Relaxed surfaces of CuPd2Au2Ag4 (C2/m)

Miller indices refer to the conventional cell with roughly a = 4.9 Å, b = 8.4 Å, c = 6.9 Å, beta = 90.2°. A slab's termination, or an adsorbate's site, needn't be the most stable one. Unless it was free, the lattice is the bulk crystal's, which may come from another functional.

A (201) slab (16 Ag, 8 Au, 4 Cu and 8 Pd atoms), relaxed in RPBE:
36
Lattice="8.6926 0 0 4.3417 7.5306 0 0 0 21.6052" pbc="T T F"
Ag 4.281 0.802 7.147
Ag 2.833 3.308 7.147
Ag 7.29 0.851 7.162
Au 5.811 3.358 7.172
Au 10.084 5.826 7.195
Ag 4.379 5.89 7.162
Pd 8.636 3.341 7.408
Pd 7.208 5.813 7.408
Cu 1.425 0.823 7.537
Au 2.89 1.67 9.62
Ag 5.852 1.724 9.571
Ag 4.416 4.208 9.571
Ag 10.115 4.177 9.634
Ag 8.671 6.677 9.634
Au 11.64 6.725 9.61
Pd 8.697 1.659 9.655
Cu 7.252 4.19 9.659
Pd 5.782 6.706 9.655
Cu 0.011 0.007 11.947
Pd 7.258 2.537 11.95
Pd 5.823 5.021 11.95
Ag 5.841 0.019 11.971
Au 4.373 2.526 11.986
Ag 10.104 2.473 12.034
Au 8.657 5.002 11.995
Ag 2.934 5.05 11.971
Ag 7.189 7.518 12.034
Cu 5.838 3.373 14.068
Pd 7.32 0.855 14.198
Pd 4.397 5.914 14.198
Au 1.452 0.839 14.433
Ag 8.666 3.345 14.443
Ag 7.226 5.837 14.443
Au 10.213 5.901 14.411
Ag 4.43 0.888 14.458
Ag 2.982 3.394 14.458

A (201) slab with O added as an adsorbate (16 Ag, 8 Au, 4 Cu, 1 O and 8 Pd atoms), relaxed in RPBE with the first 18 atoms held:
37
Lattice="8.6926 0 0 4.3417 7.5306 0 0 0 21.6052" pbc="T T F"
Ag 4.281 0.802 5.897
Ag 7.29 0.851 5.912
Ag 2.833 3.308 5.897
Au 5.811 3.358 5.922
Au 10.084 5.826 5.945
Ag 4.379 5.89 5.912
Pd 8.636 3.341 6.158
Pd 7.208 5.813 6.158
Cu 1.425 0.823 6.287
Ag 5.852 1.724 8.321
Ag 4.416 4.208 8.321
Au 2.89 1.67 8.37
Pd 8.697 1.659 8.405
Cu 7.252 4.19 8.409
Ag 10.115 4.177 8.384
Pd 5.782 6.706 8.405
Ag 8.671 6.677 8.384
Au 11.64 6.725 8.36
Cu 0.015 0.01 10.676
Ag 5.832 0.009 10.691
Au 4.388 2.529 10.714
Pd 7.268 2.508 10.689
Ag 2.948 5.049 10.731
Pd 5.812 5.026 10.671
Au 8.643 4.988 10.72
Ag 1.441 2.487 10.773
Ag 7.186 7.519 10.758
Cu 5.916 3.3 12.814
Pd 7.33 0.83 12.896
Pd 4.339 5.979 13.034
Au 10.157 5.886 13.116
Au 1.452 0.84 13.151
Ag 4.409 0.853 13.151
Ag 8.688 3.331 13.154
Ag 7.234 5.849 13.169
Ag 2.91 3.331 13.289
O 4.877 4.266 14.017

A (201) slab with O added as an adsorbate (16 Ag, 8 Au, 4 Cu, 1 O and 8 Pd atoms), relaxed in RPBE with the first 18 atoms held:
37
Lattice="8.6926 0 0 4.3417 7.5306 0 0 0 21.6052" pbc="T T F"
Ag 4.281 0.802 5.897
Ag 7.29 0.851 5.912
Ag 2.833 3.308 5.897
Au 5.811 3.358 5.922
Au 10.084 5.826 5.945
Ag 4.379 5.89 5.912
Pd 8.636 3.341 6.158
Pd 7.208 5.813 6.158
Cu 1.425 0.823 6.287
Ag 5.852 1.724 8.321
Ag 4.416 4.208 8.321
Au 2.89 1.67 8.37
Pd 8.697 1.659 8.405
Cu 7.252 4.19 8.409
Ag 10.115 4.177 8.384
Pd 5.782 6.706 8.405
Ag 8.671 6.677 8.384
Au 11.64 6.725 8.36
Cu 0.013 0.008 10.646
Ag 5.836 0.025 10.686
Au 4.388 2.535 10.738
Pd 7.259 2.548 10.662
Ag 2.936 5.043 10.686
Pd 5.833 5.016 10.662
Ag 10.095 2.481 10.786
Au 8.652 4.999 10.754
Ag 7.191 7.506 10.786
Cu 5.784 3.342 12.846
Pd 7.362 0.839 12.885
Pd 4.404 5.959 12.885
Au 10.258 5.927 13.095
Au 1.495 0.864 13.176
Ag 4.437 0.876 13.159
Ag 2.975 3.406 13.159
Ag 8.766 3.329 13.287
Ag 7.263 5.931 13.287
O 6.855 3.96 14.194

A (201) slab with O2H added as an adsorbate (16 Ag, 8 Au, 4 Cu, 1 H, 2 O and 8 Pd atoms), relaxed in RPBE with the first 18 atoms held:
39
Lattice="8.6926 0 0 4.3417 7.5306 0 0 0 21.6052" pbc="T T F"
Ag 4.281 0.802 5.897
Ag 7.29 0.851 5.912
Ag 2.833 3.308 5.897
Au 5.811 3.358 5.922
Au 10.084 5.826 5.945
Ag 4.379 5.89 5.912
Pd 8.636 3.341 6.158
Pd 7.208 5.813 6.158
Cu 1.425 0.823 6.287
Ag 5.852 1.724 8.321
Ag 4.416 4.208 8.321
Au 2.89 1.67 8.37
Pd 8.697 1.659 8.405
Cu 7.252 4.19 8.409
Ag 10.115 4.177 8.384
Pd 5.782 6.706 8.405
Ag 8.671 6.677 8.384
Au 11.64 6.725 8.36
Cu 0.02 0.018 10.642
Ag 5.845 0.024 10.695
Pd 7.256 2.562 10.683
Ag 2.949 5.034 10.695
Pd 5.84 4.997 10.675
Au 8.67 5.007 10.722
Ag 1.436 2.479 10.772
Au 4.393 2.525 10.752
Ag 7.193 7.521 10.77
Pd 7.364 0.856 12.888
Cu 5.905 3.337 12.875
Pd 4.402 6.001 12.873
Au 10.232 5.886 13.113
Ag 4.416 0.797 13.174
Au 1.477 0.857 13.169
Ag 2.971 3.401 13.222
Ag 8.718 3.355 13.157
Ag 7.237 5.832 13.151
O 5.03 3.452 14.619
O 4.981 2.142 15.367
H 5.89 2.107 15.724

A (201) slab with O2H added as an adsorbate (16 Ag, 8 Au, 4 Cu, 1 H, 2 O and 8 Pd atoms), relaxed in RPBE with the first 18 atoms held:
39
Lattice="8.6926 0 0 4.3417 7.5306 0 0 0 21.6052" pbc="T T F"
Ag 4.281 0.802 5.897
Ag 7.29 0.851 5.912
Ag 2.833 3.308 5.897
Au 5.811 3.358 5.922
Au 10.084 5.826 5.945
Ag 4.379 5.89 5.912
Pd 8.636 3.341 6.158
Pd 7.208 5.813 6.158
Cu 1.425 0.823 6.287
Ag 5.852 1.724 8.321
Ag 4.416 4.208 8.321
Au 2.89 1.67 8.37
Pd 8.697 1.659 8.405
Cu 7.252 4.19 8.409
Ag 10.115 4.177 8.384
Pd 5.782 6.706 8.405
Ag 8.671 6.677 8.384
Au 11.64 6.725 8.36
Ag 5.844 0.025 10.689
Au 4.394 2.546 10.743
Pd 7.268 2.541 10.676
Pd 5.837 5.015 10.674
Au 8.668 5.004 10.723
Ag 2.957 5.052 10.717
Cu 4.364 7.523 10.679
Ag 1.43 2.476 10.762
Ag 7.194 7.529 10.757
Cu 5.967 3.289 12.842
Pd 7.353 0.846 12.895
Pd 4.406 5.973 12.966
Ag 7.281 5.877 13.141
Au 10.215 5.909 13.125
Au 1.472 0.844 13.175
Ag 4.433 0.869 13.155
Ag 8.701 3.35 13.161
Ag 2.885 3.35 13.184
O 4.957 4.108 14.313
O 5.571 4.112 15.695
H 4.809 4.449 16.206

A (201) slab with O2H added as an adsorbate (16 Ag, 8 Au, 4 Cu, 1 H, 2 O and 8 Pd atoms), relaxed in RPBE with the first 18 atoms held:
39
Lattice="8.6926 0 0 4.3417 7.5306 0 0 0 21.6052" pbc="T T F"
Ag 4.281 0.802 5.897
Ag 7.29 0.851 5.912
Ag 2.833 3.308 5.897
Au 5.811 3.358 5.922
Au 10.084 5.826 5.945
Ag 4.379 5.89 5.912
Pd 8.636 3.341 6.158
Pd 7.208 5.813 6.158
Cu 1.425 0.823 6.287
Ag 5.852 1.724 8.321
Ag 4.416 4.208 8.321
Au 2.89 1.67 8.37
Pd 8.697 1.659 8.405
Cu 7.252 4.19 8.409
Ag 10.115 4.177 8.384
Pd 5.782 6.706 8.405
Ag 8.671 6.677 8.384
Au 11.64 6.725 8.36
Cu 0.013 0.003 10.649
Ag 5.833 0.02 10.686
Au 4.387 2.534 10.729
Pd 7.252 2.549 10.681
Ag 2.935 5.043 10.687
Pd 5.837 5.007 10.68
Au 8.657 4.997 10.749
Ag 10.1 2.472 10.769
Ag 7.189 7.518 10.761
Pd 7.351 0.821 12.884
Cu 5.743 3.323 12.855
Pd 4.397 5.938 12.891
Au 10.237 5.908 13.112
Au 1.472 0.845 13.177
Ag 4.427 0.869 13.165
Ag 8.752 3.326 13.199
Ag 2.961 3.393 13.166
Ag 7.265 5.925 13.172
O 6.731 3.852 14.443
O 6.295 3.341 15.786
H 6.553 4.103 16.338
